Relaxed surfaces of Zr3Zn3O (Fd-3m)

Miller indices refer to the conventional cell with roughly a = 12.2 Å. A slab's termination, or an adsorbate's site, needn't be the most stable one. Unless it was free, the lattice is the bulk crystal's, which may come from another functional.

A (111) slab with ZnO beyond the crystal's formula (9 O, 25 Zn and 24 Zr atoms), relaxed in r2SCAN:
58
Lattice="8.5434 0 0 -4.2717 7.3988 0 0 0 28.9513" pbc="T T F"
O 2.174 3.677 7.761
Zn 4.351 0.052 7.893
Zn 6.402 3.604 7.893
Zn 6.475 1.194 8.386
Zr 0.565 2.839 8.784
Zr 3.734 2.777 8.753
Zr 2.096 5.491 8.784
Zn 2.097 0.314 9.025
Zn -0.791 5.389 9.011
Zn 5.049 5.425 9.025
Zr 8.094 0.259 10.51
Zr 4.875 0.318 10.64
Zr 6.434 3.018 10.64
O 0.035 2.463 10.938
O 2.156 6.136 10.938
O 4.271 2.467 10.973
Zn -2.116 6.154 11.071
Zr 2.141 1.88 11.385
Zr 0.537 4.622 11.427
Zr 3.714 4.604 11.385
Zn -3.525 6.968 13.044
Zr -0.543 2.144 13.145
Zn -2.132 4.553 13.059
Zr 2.144 6.797 13.145
Zn -0.737 6.969 13.059
Zr 4.784 2.171 13.228
Zn 2.137 3.698 13.635
Zn 2.136 1.233 14.476
O 6.408 1.233 14.476
Zn 0 4.933 14.476
Zn 4.272 4.933 14.476
Zn -2.137 6.167 15.316
Zr 8.031 0.296 15.723
Zr 4.815 0.322 15.806
Zr 6.4 3.068 15.806
Zn 0.737 2.896 15.892
Zn 3.525 2.897 15.907
Zn 2.132 5.312 15.892
Zr -0.537 5.243 17.524
Zr 2.131 0.586 17.566
Zr 4.83 5.261 17.566
Zn 2.116 3.711 17.88
O 0 0 17.978
O 4.236 0.003 18.013
O 6.387 3.729 18.013
Zr -0.604 2.148 18.312
Zr 2.109 6.847 18.312
Zr 4.721 2.207 18.441
Zn 2.174 2.152 19.926
Zn 3.495 4.44 19.926
Zn 0.791 4.476 19.94
Zr -2.096 4.374 20.167
Zr -0.565 7.027 20.167
Zr -3.734 7.088 20.199
Zn 6.34 1.272 20.565
Zn -0.08 2.414 21.059
Zn 2.141 6.261 21.059
O -2.174 6.188 21.19

A (111) slab with Zn6O2 beyond the crystal's formula (18 O, 54 Zn and 48 Zr atoms), relaxed in r2SCAN:
120
Lattice="8.5434 0 0 0 14.7976 0 0 0 30.6007" pbc="T T F"
Zn 2.129 6.151 7.93
Zn 2.134 3.624 8.639
O 6.398 3.676 8.582
Zn 4.308 7.417 8.618
Zn 8.491 7.428 8.632
O 2.112 11.098 8.577
Zn 4.206 0.049 8.718
Zn 6.42 11.018 8.71
Zn 6.397 8.604 9.132
Zn 2.089 1.223 9.209
Zr 4.828 2.766 9.581
Zr 7.973 2.808 9.607
Zr 6.402 5.52 9.563
Zr 0.541 10.196 9.566
Zr 3.724 10.199 9.557
Zr 2.176 12.89 9.608
Zn 5.062 12.779 9.83
Zn 7.779 12.84 9.843
Zn 6.458 0.305 9.85
Zn 0.712 5.349 9.906
Zn 3.549 5.329 9.904
Zn 2.13 7.813 9.893
Zr 0.471 0.267 11.348
Zr 2.115 3.041 11.437
Zr 4.792 7.701 11.419
Zr 7.997 7.705 11.434
Zr 3.67 0.327 11.456
Zr 6.404 10.442 11.461
O 6.4 6.149 11.749
O 4.249 9.87 11.745
O 4.284 2.468 11.796
O 8.519 2.463 11.768
O 0.004 9.87 11.762
O 2.128 13.537 11.765
Zn 2.139 6.174 11.873
Zn 6.387 13.541 11.891
Zr 6.413 1.864 12.215
Zr 4.838 4.591 12.245
Zr 2.126 9.307 12.243
Zr 0.559 12.018 12.216
Zr 3.725 12.007 12.235
Zr 7.981 4.611 12.26
Zn 2.135 4.559 13.882
Zn 0.742 6.957 13.878
Zn 3.528 6.966 13.877
Zn 6.405 11.951 13.876
Zn 5.013 14.377 13.875
Zn 7.796 14.37 13.864
Zr 0.54 2.155 13.975
Zr 3.76 2.177 14.046
Zr 6.41 6.773 13.991
Zr 4.798 9.551 13.997
Zr 8.014 9.553 14.011
Zr 2.126 14.2 13.975
Zn 6.41 3.693 14.472
Zn 2.132 11.104 14.467
O 2.136 1.233 15.3
Zn 6.408 1.233 15.3
Zn 0.006 4.918 15.308
Zn 4.272 4.929 15.303
Zn 2.136 8.632 15.3
O 6.408 8.632 15.3
Zn -0.001 12.335 15.298
Zn 4.266 12.346 15.292
Zn 2.14 6.159 16.134
Zn 6.406 13.571 16.129
Zr 0.512 0.29 16.555
Zr 3.731 0.311 16.625
Zr 2.146 3.064 16.626
Zr 4.801 7.711 16.59
Zr 8.017 7.713 16.604
Zr 6.405 10.49 16.61
Zn 5.019 2.894 16.737
Zn 7.802 2.887 16.726
Zn 6.411 5.312 16.725
Zn 0.744 10.298 16.723
Zn 3.53 10.307 16.723
Zn 2.137 12.705 16.719
Zr 4.834 12.653 18.34
Zr 6.402 0.603 18.385
Zr 3.713 5.246 18.384
Zr 0.547 5.257 18.366
Zr 2.145 7.957 18.358
Zr 7.977 12.673 18.356
Zn 6.428 3.723 18.71
Zn 2.133 11.09 18.728
O 4.296 0.004 18.833
O 2.144 3.727 18.836
O 4.268 7.394 18.839
O 8.531 14.796 18.805
O 0.023 7.394 18.855
O 6.415 11.115 18.852
Zr 0.601 2.14 19.145
Zr 6.411 6.822 19.14
Zr 4.818 9.559 19.167
Zr 8.024 9.563 19.181
Zr 2.157 14.223 19.164
Zr 3.801 2.199 19.253
Zn 2.142 9.451 20.707
Zn 0.722 11.935 20.697
Zn 3.56 11.915 20.694
Zn 6.357 2.161 20.75
Zn 5.037 4.424 20.758
Zn 7.753 4.485 20.771
Zr 2.096 4.373 20.993
Zr 0.547 7.065 21.043
Zr 3.73 7.068 21.035
Zr 6.413 11.744 21.038
Zr 4.842 14.456 20.993
Zr 7.987 14.498 21.02
Zn 2.183 1.243 21.392
Zn 6.418 8.66 21.469
Zn 0.066 2.418 21.883
Zn 6.395 6.246 21.891
O 2.159 6.166 22.024
Zn 4.324 9.836 21.969
Zn 8.507 9.847 21.982
Zn 2.138 13.64 21.962
O 6.417 13.588 22.019
Zn 2.143 11.113 22.671

A (111) slab with Zn5O beyond the crystal's formula (9 O, 29 Zn and 24 Zr atoms), relaxed in r2SCAN:
62
Lattice="8.5434 0 0 -4.2717 7.3988 0 0 0 30.6007" pbc="T T F"
Zn -2.136 6.166 7.931
Zn 4.317 0.026 8.629
Zn 8.498 0.026 8.629
Zn 6.408 3.647 8.629
O 2.136 3.699 8.571
Zn 6.408 1.233 9.123
Zr 0.554 2.786 9.555
Zr 3.718 2.786 9.555
Zr 2.136 5.526 9.555
Zn 2.136 0.413 9.897
Zn -0.71 5.343 9.897
Zn 4.982 5.343 9.897
Zr 4.818 0.315 11.426
Zr 7.997 0.315 11.426
Zr 6.408 3.069 11.426
O 0.012 2.473 11.751
O 4.26 2.473 11.751
O 2.136 6.152 11.751
Zn -2.136 6.166 11.865
Zr 2.136 1.894 12.25
Zr 0.572 4.602 12.25
Zr 3.699 4.602 12.25
Zn -2.136 4.559 13.869
Zn -3.527 6.969 13.869
Zn -0.745 6.969 13.869
Zr -0.53 2.16 14
Zr 4.801 2.16 14
Zr 2.136 6.777 14
Zn 2.136 3.699 14.481
Zn 2.136 1.233 15.3
O 6.408 1.233 15.3
Zn 0 4.933 15.3
Zn 4.272 4.933 15.3
Zn -2.136 6.166 16.12
Zr 4.801 0.306 16.6
Zr 8.014 0.306 16.6
Zr 6.408 3.088 16.6
Zn 0.745 2.896 16.731
Zn 3.527 2.896 16.731
Zn 2.136 5.306 16.731
Zr 2.136 0.572 18.351
Zr -0.572 5.263 18.351
Zr 4.844 5.263 18.351
Zn 2.136 3.699 18.735
O -2.136 3.713 18.85
O -4.26 7.392 18.85
O -0.012 7.392 18.85
Zr -0.546 2.151 19.174
Zr 4.818 2.151 19.174
Zr 2.136 6.796 19.174
Zn 2.136 2.054 20.704
Zn 0.71 4.522 20.704
Zn 3.561 4.522 20.704
Zr -2.136 4.339 21.045
Zr -3.718 7.079 21.045
Zr -0.554 7.079 21.045
Zn 6.408 1.233 21.478
Zn -0.046 2.44 21.971
Zn 4.317 2.44 21.971
O -2.136 6.166 22.029
Zn 2.136 6.218 21.971
Zn 2.136 3.699 22.67

A (111) slab with O2 beyond the crystal's formula (18 O, 48 Zn and 48 Zr atoms, net moment 1.6 μB), relaxed in r2SCAN:
114
Lattice="8.5434 0 0 0 14.7976 0 0 0 28.9513" pbc="T T F"
O 6.408 3.706 7.753
O 2.136 11.059 7.766
Zn 0.065 0.003 7.875
Zn 4.207 0.003 7.875
Zn 2.136 3.654 7.889
Zn 2.136 1.239 8.315
Zn 6.408 8.653 8.454
Zr 4.817 2.77 8.729
Zr 7.998 2.77 8.729
Zr 2.136 12.953 8.727
Zr 6.408 5.435 8.859
Zr 0.601 10.243 8.868
Zr 3.67 10.243 8.868
Zn 6.408 0.335 9.009
Zn 0.773 5.462 9.021
Zn 3.498 5.462 9.021
Zn 5.105 12.724 9.031
Zn 7.71 12.724 9.031
Zn 2.136 7.688 9.092
Zr 4.824 7.716 10.502
Zr 7.991 7.716 10.502
Zr 6.408 10.446 10.538
Zr 0.529 0.304 10.625
Zr 3.743 0.304 10.625
Zr 2.136 3.065 10.635
O 4.288 2.478 10.928
O 8.527 2.478 10.928
O 2.136 13.556 10.931
O 6.408 6.139 10.995
O 0.023 9.874 11.004
O 4.249 9.874 11.004
Zn 2.136 6.118 11.106
Zn 6.408 13.6 11.069
Zr 6.408 1.908 11.39
Zr 4.801 4.617 11.393
Zr 8.014 4.617 11.393
Zr 2.136 9.236 11.394
Zr 0.556 12.027 11.408
Zr 3.716 12.027 11.408
Zn 6.408 11.953 13.048
Zn 2.136 4.547 13.079
Zn 0.735 6.985 13.059
Zn 3.536 6.985 13.059
Zn 5.014 14.359 13.061
Zn 7.802 14.359 13.061
Zr 0.528 2.154 13.176
Zr 3.743 2.154 13.176
Zr 6.408 6.797 13.158
Zr 4.812 9.558 13.168
Zr 8.003 9.558 13.168
Zr 2.136 14.185 13.176
Zn 6.408 3.698 13.632
Zn 2.136 11.1 13.639
O 2.136 1.233 14.476
Zn 6.408 1.233 14.476
Zn 4.284 4.955 14.474
Zn 8.531 4.955 14.474
Zn 2.136 8.632 14.476
O 6.408 8.632 14.476
Zn 4.284 12.309 14.477
Zn 8.531 12.309 14.477
Zn 2.136 6.164 15.313
Zn 6.408 13.566 15.319
Zr 0.528 0.312 15.775
Zr 3.743 0.312 15.775
Zr 2.136 3.079 15.776
Zr 4.812 7.705 15.783
Zr 8.003 7.705 15.783
Zr 6.408 10.467 15.793
Zn 5.014 2.905 15.891
Zn 7.802 2.905 15.891
Zn 6.408 5.311 15.903
Zn 0.735 10.279 15.893
Zn 3.536 10.279 15.893
Zn 2.136 12.717 15.872
Zr 0.556 5.236 17.544
Zr 3.716 5.236 17.544
Zr 6.408 0.558 17.562
Zr 2.136 8.028 17.557
Zr 4.801 12.647 17.558
Zr 8.014 12.647 17.558
Zn 2.136 11.146 17.845
Zn 6.408 3.664 17.883
O 0.023 7.39 17.947
O 4.249 7.39 17.947
O 2.136 3.708 18.021
O 6.408 11.125 17.956
O 4.288 14.785 18.023
O 8.527 14.785 18.023
Zr 0.529 2.162 18.326
Zr 3.743 2.162 18.326
Zr 2.136 14.199 18.316
Zr 6.408 6.818 18.413
Zr 4.824 9.548 18.449
Zr 7.991 9.548 18.449
Zn 6.408 2.131 19.942
Zn 5.105 4.54 19.92
Zn 7.71 4.54 19.92
Zn 2.136 9.576 19.86
Zn 0.773 11.802 19.93
Zn 3.498 11.802 19.93
Zr 0.601 7.021 20.083
Zr 3.67 7.021 20.083
Zr 6.408 11.829 20.092
Zr 2.136 4.311 20.225
Zr 4.817 14.493 20.222
Zr 7.998 14.493 20.222
Zn 6.408 8.611 20.497
Zn 2.136 1.227 20.637
Zn 0.065 2.463 21.077
Zn 4.207 2.463 21.077
Zn 2.136 13.61 21.062
O 2.136 6.205 21.186
O 6.408 13.558 21.198

A (111) slab with Zn4O2 beyond the crystal's formula (18 O, 52 Zn and 48 Zr atoms), relaxed in r2SCAN:
118
Lattice="8.5434 0 0 0 14.7976 0 0 0 30.6007" pbc="T T F"
Zn 2.136 6.155 7.924
Zn 2.136 3.627 8.649
O 6.408 3.639 8.588
Zn 4.319 7.427 8.622
Zn 8.496 7.427 8.622
O 2.136 11.106 8.573
Zn 6.408 11.058 8.722
Zn 6.408 8.631 9.131
Zn 2.136 1.207 9.255
Zr 4.835 2.82 9.637
Zr 7.981 2.82 9.637
Zr 6.408 5.528 9.555
Zr 0.536 10.201 9.555
Zr 3.736 10.201 9.555
Zr 2.136 12.862 9.652
Zn 5.048 12.858 9.837
Zn 7.767 12.858 9.837
Zn 6.408 0.29 9.912
Zn 0.724 5.349 9.913
Zn 3.548 5.349 9.913
Zn 2.136 7.819 9.889
Zr 0.534 0.279 11.353
Zr 3.737 0.279 11.353
Zr 2.136 3.008 11.43
Zr 4.8 7.701 11.421
Zr 8.015 7.701 11.421
Zr 6.408 10.432 11.472
O 6.408 6.15 11.738
O 4.293 2.466 11.808
O 8.522 2.466 11.808
O 0.015 9.872 11.755
O 4.257 9.872 11.755
O 2.136 13.533 11.794
Zn 2.136 6.192 11.88
Zn 6.408 13.522 11.922
Zr 6.408 1.852 12.193
Zr 2.136 9.324 12.233
Zr 0.535 12.022 12.217
Zr 3.736 12.022 12.217
Zr 4.835 4.612 12.256
Zr 7.98 4.612 12.256
Zn 2.136 4.557 13.878
Zn 0.74 6.963 13.883
Zn 3.532 6.963 13.883
Zn 6.408 11.944 13.895
Zn 5.011 14.382 13.88
Zn 7.804 14.382 13.88
Zr 0.53 2.161 14.004
Zr 3.742 2.161 14.004
Zr 6.408 6.778 13.98
Zr 4.798 9.548 14.008
Zr 8.017 9.548 14.008
Zr 2.136 14.21 13.968
Zn 6.408 3.688 14.471
Zn 2.136 11.105 14.467
O 2.136 1.233 15.3
Zn 6.408 1.233 15.3
Zn 0.009 4.912 15.299
Zn 4.263 4.912 15.299
Zn 2.136 8.632 15.3
O 6.408 8.632 15.3
Zn 0.009 12.351 15.301
Zn 4.263 12.351 15.301
Zn 2.136 6.159 16.134
Zn 6.408 13.576 16.129
Zr 0.53 0.305 16.596
Zr 3.742 0.305 16.596
Zr 2.136 3.054 16.632
Zr 4.798 7.716 16.593
Zr 8.017 7.716 16.593
Zr 6.408 10.486 16.621
Zn 5.011 2.882 16.72
Zn 7.804 2.882 16.72
Zn 6.408 5.32 16.705
Zn 0.74 10.301 16.718
Zn 3.532 10.301 16.718
Zn 2.136 12.707 16.723
Zr 4.835 12.652 18.345
Zr 7.98 12.652 18.345
Zr 6.408 0.615 18.408
Zr 0.535 5.242 18.383
Zr 3.736 5.242 18.383
Zr 2.136 7.94 18.368
Zn 6.408 3.742 18.678
Zn 2.136 11.072 18.721
O 4.293 0.001 18.793
O 8.522 0.001 18.793
O 2.136 3.73 18.806
O 0.015 7.392 18.846
O 4.257 7.392 18.846
O 6.408 11.114 18.863
Zr 6.408 6.832 19.129
Zr 0.534 2.187 19.248
Zr 3.737 2.187 19.248
Zr 4.8 9.563 19.18
Zr 8.015 9.563 19.18
Zr 2.136 14.256 19.17
Zn 6.408 2.176 20.688
Zn 2.136 9.445 20.711
Zn 0.724 11.915 20.688
Zn 3.548 11.915 20.688
Zn 5.048 4.406 20.763
Zn 7.767 4.406 20.763
Zr 2.136 4.402 20.949
Zr 0.536 7.063 21.046
Zr 3.736 7.063 21.046
Zr 6.408 11.736 21.046
Zr 4.835 14.443 20.964
Zr 7.981 14.443 20.964
Zn 2.136 1.259 21.346
Zn 6.408 8.633 21.469
Zn 6.408 6.206 21.878
O 2.136 6.158 22.027
Zn 4.319 9.837 21.978
Zn 8.496 9.837 21.978
Zn 2.136 13.636 21.952
O 6.408 13.625 22.012
Zn 2.136 11.108 22.677

A (111) slab (8 O, 24 Zn and 24 Zr atoms), relaxed in RPBE with the first 28 atoms held:
56
Lattice="8.6714 0 0 -4.3357 7.5096 0 0 0 27.5144" pbc="T T F"
Zn 6.504 1.252 6.362
Zr 0.606 2.853 6.39
Zr 3.729 2.853 6.39
Zr 2.168 5.558 6.39
O 2.168 1.203 6.589
O -0.042 5.031 6.589
O 4.378 5.031 6.589
Zr -2.168 4.431 7.14
Zr -3.75 7.172 7.14
Zr -0.586 7.172 7.14
Zn -0.764 2.062 8.7
Zn 5.1 2.062 8.7
Zn 2.168 7.141 8.7
Zr 2.168 1.875 8.89
Zr 0.54 4.695 8.89
Zr 3.796 4.695 8.89
Zn -2.168 6.258 9.344
Zn 0 0 10.216
Zn 4.336 0 10.216
Zn -2.168 3.755 10.216
O 2.168 3.755 10.216
Zn 6.504 1.252 11.08
Zr 0.562 2.828 11.56
Zr 3.774 2.828 11.56
Zr 2.168 5.609 11.56
Zn 2.168 0.397 11.684
Zn -0.74 5.434 11.684
Zn 5.076 5.434 11.684
Zr 4.908 0.331 13.324
Zr 8.099 0.331 13.324
Zr 6.504 3.094 13.324
O 0.003 2.505 13.766
O 4.332 2.505 13.766
Zn -2.168 6.258 13.756
O 2.168 6.254 13.766
Zr 2.168 1.894 14.196
Zr 0.556 4.685 14.196
Zr 3.779 4.685 14.196
Zn -2.168 4.584 15.787
Zn -3.618 7.095 15.787
Zn -0.718 7.095 15.787
Zr -0.573 2.173 16.014
Zr 4.908 2.173 16.014
Zr 2.168 6.919 16.014
Zn 2.168 3.755 16.396
Zn 2.168 1.219 17.246
Zn -0.028 5.023 17.246
Zn 4.364 5.023 17.246
O 6.504 1.252 17.349
Zn -2.168 6.258 18.182
Zr 4.848 0.296 18.552
Zr 8.159 0.296 18.552
Zr 6.504 3.164 18.552
Zn 0.745 2.933 18.71
Zn 3.59 2.933 18.71
Zn 2.168 5.398 18.71

A (111) slab (8 O, 24 Zn and 24 Zr atoms), relaxed in RPBE with the first 28 atoms held:
56
Lattice="8.6714 0 0 -4.3357 7.5096 0 0 0 27.5144" pbc="T T F"
Zn 0.744 2.933 6.306
Zn 3.591 2.933 6.306
Zn 2.168 5.399 6.306
Zr 4.847 0.295 6.467
Zr 8.16 0.295 6.467
Zr 6.504 3.164 6.467
Zn -2.168 6.258 6.84
O 6.504 1.252 7.669
Zn 2.168 1.222 7.771
Zn -0.026 5.021 7.771
Zn 4.361 5.021 7.771
Zn 2.168 3.755 8.625
Zr -0.573 2.172 9.006
Zr 4.909 2.172 9.006
Zr 2.168 6.92 9.006
Zn -2.168 4.586 9.226
Zn -3.616 7.094 9.226
Zn -0.72 7.094 9.226
Zr 2.168 1.9 10.832
Zr 0.562 4.682 10.832
Zr 3.774 4.682 10.832
O 0 2.503 11.258
O 4.336 2.503 11.258
Zn -2.168 6.258 11.258
O 2.168 6.258 11.258
Zr 4.898 0.324 11.684
Zr 8.109 0.324 11.684
Zr 6.504 3.106 11.684
Zn 2.168 0.399 13.315
Zn -0.738 5.433 13.315
Zn 5.074 5.433 13.315
Zr 0.551 2.821 13.48
Zr 3.785 2.821 13.48
Zr 2.168 5.622 13.48
Zn 6.504 1.252 13.919
Zn 4.342 0.004 14.783
Zn 8.665 0.004 14.783
Zn 6.504 3.747 14.783
O 2.168 3.755 14.798
Zn -2.168 6.258 15.662
Zr 2.168 1.873 16.125
Zr 0.539 4.695 16.125
Zr 3.797 4.695 16.125
Zn -0.766 2.061 16.314
Zn 5.102 2.061 16.314
Zn 2.168 7.143 16.314
Zr -2.168 4.432 17.872
Zr -3.75 7.171 17.872
Zr -0.586 7.171 17.872
O 2.168 1.203 18.427
O -0.042 5.031 18.427
O 4.378 5.031 18.427
Zr 0.605 2.852 18.622
Zr 3.731 2.852 18.622
Zr 2.168 5.559 18.622
Zn 6.504 1.252 18.651

A (111) slab with H added as an adsorbate (1 H, 8 O, 24 Zn and 24 Zr atoms), relaxed in RPBE with the first 28 atoms held:
57
Lattice="8.6714 0 0 -4.3357 7.5096 0 0 0 27.5144" pbc="T T F"
Zn 0.744 2.933 6.306
Zn 3.591 2.933 6.306
Zn 2.168 5.399 6.306
Zr 4.847 0.295 6.467
Zr 8.16 0.295 6.467
Zr 6.504 3.164 6.467
Zn -2.168 6.258 6.84
O 6.504 1.252 7.669
Zn 2.168 1.222 7.771
Zn -0.026 5.021 7.771
Zn 4.361 5.021 7.771
Zn 2.168 3.755 8.625
Zr -0.573 2.172 9.006
Zr 4.909 2.172 9.006
Zr 2.168 6.92 9.006
Zn -2.168 4.586 9.226
Zn -3.616 7.094 9.226
Zn -0.72 7.094 9.226
Zr 2.168 1.9 10.832
Zr 0.562 4.682 10.832
Zr 3.774 4.682 10.832
O 0 2.503 11.258
O 4.336 2.503 11.258
Zn -2.168 6.258 11.258
O 2.168 6.258 11.258
Zr 4.898 0.324 11.684
Zr 8.109 0.324 11.684
Zr 6.504 3.106 11.684
Zn 2.168 0.398 13.319
Zn -0.739 5.433 13.319
Zn 5.075 5.433 13.319
Zr 0.562 2.828 13.472
Zr 3.773 2.828 13.472
Zr 2.168 5.609 13.472
Zn 6.504 1.252 13.925
Zn 4.343 0.004 14.794
Zn 8.664 0.004 14.794
Zn 6.504 3.747 14.794
O 2.168 3.755 14.815
Zn -2.168 6.258 15.68
Zr 2.168 1.882 16.134
Zr 0.546 4.691 16.135
Zr 3.789 4.691 16.135
Zn -0.761 2.064 16.324
Zn 5.097 2.064 16.324
Zn 2.168 7.137 16.324
Zr -2.168 4.417 17.881
Zr -3.763 7.18 17.88
Zr -0.572 7.18 17.88
O 2.168 1.191 18.429
O -0.053 5.038 18.429
O 4.389 5.038 18.429
Zn 6.504 1.251 18.597
Zr 0.615 2.859 18.647
Zr 3.721 2.859 18.647
Zr 2.168 5.549 18.648
H 2.168 3.756 19.83

A (111) slab with H added as an adsorbate (1 H, 8 O, 24 Zn and 24 Zr atoms), relaxed in RPBE with the first 28 atoms held:
57
Lattice="8.6714 0 0 -4.3357 7.5096 0 0 0 27.5144" pbc="T T F"
Zn 6.504 1.252 6.362
Zr 0.606 2.853 6.39
Zr 3.729 2.853 6.39
Zr 2.168 5.558 6.39
O 2.168 1.203 6.589
O -0.042 5.031 6.589
O 4.378 5.031 6.589
Zr -2.168 4.431 7.14
Zr -3.75 7.172 7.14
Zr -0.586 7.172 7.14
Zn -0.764 2.062 8.7
Zn 5.1 2.062 8.7
Zn 2.168 7.141 8.7
Zr 2.168 1.875 8.89
Zr 0.54 4.695 8.89
Zr 3.796 4.695 8.89
Zn -2.168 6.258 9.344
Zn 0 0 10.216
Zn 4.336 0 10.216
Zn -2.168 3.755 10.216
O 2.168 3.755 10.216
Zn 6.504 1.252 11.08
Zr 0.562 2.828 11.56
Zr 3.774 2.828 11.56
Zr 2.168 5.609 11.56
Zn 2.168 0.397 11.684
Zn -0.74 5.434 11.684
Zn 5.076 5.434 11.684
Zr 4.907 0.33 13.327
Zr 8.1 0.33 13.327
Zr 6.504 3.095 13.327
O 0.001 2.504 13.768
O 4.335 2.504 13.768
Zn -2.168 6.258 13.755
O 2.168 6.257 13.768
Zr 2.168 1.885 14.19
Zr 0.548 4.69 14.19
Zr 3.787 4.69 14.19
Zn -2.168 4.58 15.786
Zn -3.621 7.097 15.786
Zn -0.714 7.097 15.786
Zr -0.551 2.185 16.022
Zr 4.887 2.185 16.022
Zr 2.168 6.894 16.022
Zn 2.168 3.755 16.379
Zn 2.168 1.203 17.255
O 6.504 1.252 17.289
Zn -0.042 5.031 17.255
Zn 4.377 5.031 17.255
Zn -2.168 6.258 18.165
Zr 4.881 0.315 18.56
Zr 8.126 0.315 18.56
Zr 6.504 3.126 18.56
Zn 0.761 2.942 18.689
Zn 3.575 2.942 18.689
Zn 2.168 5.38 18.689
H 6.504 1.252 19.703

A (111) slab with N added as an adsorbate (1 N, 8 O, 24 Zn and 24 Zr atoms), relaxed in RPBE with the first 28 atoms held:
57
Lattice="8.6714 0 0 -4.3357 7.5096 0 0 0 27.5144" pbc="T T F"
Zn 0.744 2.933 6.306
Zn 3.591 2.933 6.306
Zn 2.168 5.399 6.306
Zr 4.847 0.295 6.467
Zr 8.16 0.295 6.467
Zr 6.504 3.164 6.467
Zn -2.168 6.258 6.84
O 6.504 1.252 7.669
Zn 2.168 1.222 7.771
Zn -0.026 5.021 7.771
Zn 4.361 5.021 7.771
Zn 2.168 3.755 8.625
Zr -0.573 2.172 9.006
Zr 4.909 2.172 9.006
Zr 2.168 6.92 9.006
Zn -2.168 4.586 9.226
Zn -3.616 7.094 9.226
Zn -0.72 7.094 9.226
Zr 2.168 1.9 10.832
Zr 0.562 4.682 10.832
Zr 3.774 4.682 10.832
O 0 2.503 11.258
O 4.336 2.503 11.258
Zn -2.168 6.258 11.258
O 2.168 6.258 11.258
Zr 4.898 0.324 11.684
Zr 8.109 0.324 11.684
Zr 6.504 3.106 11.684
Zn 2.168 0.398 13.318
Zn -0.739 5.433 13.318
Zn 5.075 5.433 13.318
Zr 0.563 2.828 13.47
Zr 3.773 2.828 13.47
Zr 2.168 5.608 13.47
Zn 6.504 1.252 13.906
Zn 4.35 0.008 14.797
Zn 8.657 0.008 14.797
Zn 6.504 3.738 14.797
O 2.168 3.755 14.805
Zn -2.168 6.258 15.645
Zr 2.168 1.89 16.144
Zr 0.553 4.687 16.144
Zr 3.783 4.687 16.144
Zn -0.765 2.061 16.346
Zn 5.101 2.061 16.346
Zn 2.168 7.142 16.346
Zr -2.168 4.428 17.838
Zr -3.753 7.173 17.838
Zr -0.583 7.173 17.838
O 2.168 1.188 18.377
O -0.055 5.039 18.377
O 4.391 5.039 18.378
Zn 6.504 1.252 18.64
Zr 0.596 2.848 18.753
Zr 3.739 2.847 18.753
Zr 2.168 5.57 18.753
N 2.168 3.755 19.721

A (111) slab with N added as an adsorbate (1 N, 8 O, 24 Zn and 24 Zr atoms), relaxed in RPBE with the first 28 atoms held:
57
Lattice="8.6714 0 0 -4.3357 7.5096 0 0 0 27.5144" pbc="T T F"
Zn 6.504 1.252 6.362
Zr 0.606 2.853 6.39
Zr 3.729 2.853 6.39
Zr 2.168 5.558 6.39
O 2.168 1.203 6.589
O -0.042 5.031 6.589
O 4.378 5.031 6.589
Zr -2.168 4.431 7.14
Zr -3.75 7.172 7.14
Zr -0.586 7.172 7.14
Zn -0.764 2.062 8.7
Zn 5.1 2.062 8.7
Zn 2.168 7.141 8.7
Zr 2.168 1.875 8.89
Zr 0.54 4.695 8.89
Zr 3.796 4.695 8.89
Zn -2.168 6.258 9.344
Zn 0 0 10.216
Zn 4.336 0 10.216
Zn -2.168 3.755 10.216
O 2.168 3.755 10.216
Zn 6.504 1.252 11.08
Zr 0.562 2.828 11.56
Zr 3.774 2.828 11.56
Zr 2.168 5.609 11.56
Zn 2.168 0.397 11.684
Zn -0.74 5.434 11.684
Zn 5.076 5.434 11.684
Zr 4.91 0.332 13.32
Zr 8.097 0.332 13.32
Zr 6.503 3.091 13.32
Zn -2.167 6.258 13.749
O 0.007 2.507 13.761
O 4.328 2.508 13.761
O 2.168 6.249 13.761
Zr 2.168 1.866 14.196
Zr 0.532 4.699 14.196
Zr 3.804 4.7 14.197
Zn -2.168 4.585 15.791
Zn -3.617 7.095 15.791
Zn -0.719 7.095 15.792
Zr -0.528 2.198 16.012
Zr 4.865 2.198 16.012
Zr 2.168 6.869 16.012
Zn 2.168 3.755 16.331
O 6.504 1.252 17.142
Zn 2.168 1.211 17.22
Zn -0.035 5.027 17.22
Zn 4.371 5.027 17.22
Zn -2.168 6.258 18.198
Zn 0.779 2.953 18.62
Zn 3.557 2.953 18.62
Zn 2.168 5.359 18.62
Zr 4.906 0.329 18.661
Zr 8.102 0.329 18.66
Zr 6.504 3.097 18.66
N 6.503 1.252 19.603

A (111) slab (8 O, 24 Zn and 24 Zr atoms, net moment 3.5 μB), relaxed in r2SCAN with the first 21 atoms held:
56
Lattice="8.5418 0 0 -4.2709 7.3974 0 0 0 27.3317" pbc="T T F"
Zr 4.808 0.31 11.991
Zr 8.005 0.31 11.991
Zr 6.406 3.078 11.991
O 0 2.466 12.424
O 4.271 2.466 12.424
Zn -2.135 6.164 12.424
O 2.135 6.164 12.424
Zr 2.135 1.853 12.857
Zr 0.537 4.621 12.857
Zr 3.734 4.621 12.857
Zn -2.135 4.566 14.474
Zn -3.52 6.964 14.474
Zn -0.751 6.964 14.474
Zr -0.537 2.156 14.601
Zr 4.808 2.156 14.601
Zr 2.135 6.785 14.601
Zn 2.135 3.699 15.087
Zn 2.135 1.233 15.911
O 6.406 1.233 15.911
Zn 0 4.932 15.911
Zn 4.271 4.932 15.911
Zn -0.775 2.018 7.631
Zn 5.046 2.018 7.631
Zn 2.135 7.059 7.631
Zr 2.135 1.717 7.736
Zr 0.419 4.689 7.736
Zr 3.852 4.689 7.736
Zn -2.135 6.164 8.205
O 2.135 3.699 8.789
Zn -2.135 3.731 9.014
Zn -4.242 7.381 9.014
Zn -0.028 7.381 9.014
Zn 6.406 1.233 9.843
Zr 0.551 2.784 10.176
Zr 3.72 2.784 10.176
Zr 2.135 5.528 10.176
Zn 2.135 0.395 10.437
Zn -0.726 5.351 10.437
Zn 4.997 5.351 10.437
Zn -2.135 6.164 16.743
Zr 4.791 0.3 17.208
Zr 8.022 0.3 17.208
Zr 6.406 3.099 17.208
Zn 0.77 2.91 17.397
Zn 3.501 2.91 17.397
Zn 2.135 5.275 17.397
Zr 2.135 0.575 18.935
Zr -0.57 5.261 18.935
Zr 4.841 5.261 18.935
O -2.135 3.733 19.473
O -4.241 7.38 19.473
O -0.03 7.38 19.473
Zn 2.135 3.699 19.648
Zr -0.581 2.13 19.706
Zr 4.852 2.13 19.706
Zr 2.135 6.835 19.706
